Relaxed surfaces of SrSbBrO2 (Cmcm)

Miller indices refer to the conventional cell with roughly a = 5.7 Å, b = 13.0 Å, c = 5.5 Å. A slab's termination, or an adsorbate's site, needn't be the most stable one. Unless it was free, the lattice is the bulk crystal's, which may come from another functional.

A (010) slab (4 Br, 8 O, 4 Sb and 4 Sr atoms), relaxed in r2SCAN:
20
Lattice="5.5124 0 0 0 5.7385 0 0 0 27.9605" pbc="T T F"
Br 4.134 0 7.898
Sr 1.378 0 9.432
Sb 4.134 2.869 9.867
O 0.013 1.598 10.808
O 2.744 1.598 10.808
O 0.013 4.14 10.808
O 2.744 4.14 10.808
Sb 1.378 2.869 11.748
Sr 4.134 0 12.218
Br 1.378 0 13.905
Br 4.134 2.869 14.056
Sr 1.378 2.869 15.742
Sb 4.134 0 16.212
O 2.769 1.271 17.153
O 5.5 1.271 17.153
O 2.769 4.468 17.153
O 5.5 4.468 17.153
Sb 1.378 0 18.094
Sr 4.134 2.869 18.529
Br 1.378 2.869 20.063

A (130) slab (8 Br, 16 O, 8 Sb and 8 Sr atoms), relaxed in r2SCAN:
40
Lattice="5.5124 0 0 0 10.6996 0 0 0 27.2091" pbc="T T F"
Br 4.134 8.931 7.605
Sb 4.134 5.02 7.674
O 2.8 3.461 7.858
O 5.468 3.461 7.858
Sr 4.134 1.456 8.264
Sr 1.378 7.807 9.024
O 0.005 5.685 9.115
O 2.751 5.685 9.115
Sb 1.378 4.062 9.199
Br 1.378 0.435 9.287
O 2.757 8.206 11.11
O 5.511 8.206 11.11
Br 4.134 2.682 11.188
Sr 4.134 6.07 11.239
Sb 4.134 9.774 11.153
Sr 1.378 1.7 12.468
Sb 1.378 8.677 12.622
O 0 10.256 12.648
O 2.757 10.256 12.648
Br 1.378 5.104 12.702
Br 4.134 7.28 14.507
O 0 2.127 14.561
O 2.756 2.127 14.561
Sb 4.134 3.706 14.587
Sr 4.134 10.684 14.741
Sr 1.378 6.313 15.97
Br 1.378 9.701 16.021
Sb 1.378 2.61 16.056
O 0.001 4.178 16.099
O 2.755 4.178 16.099
Br 4.134 1.249 17.922
Sb 4.134 8.322 18.01
O 2.761 6.699 18.094
O 5.507 6.699 18.094
Sr 4.134 4.576 18.185
Sr 1.378 0.228 18.945
O 0.044 8.922 19.351
O 2.712 8.922 19.351
Sb 1.378 7.363 19.535
Br 1.378 3.452 19.604
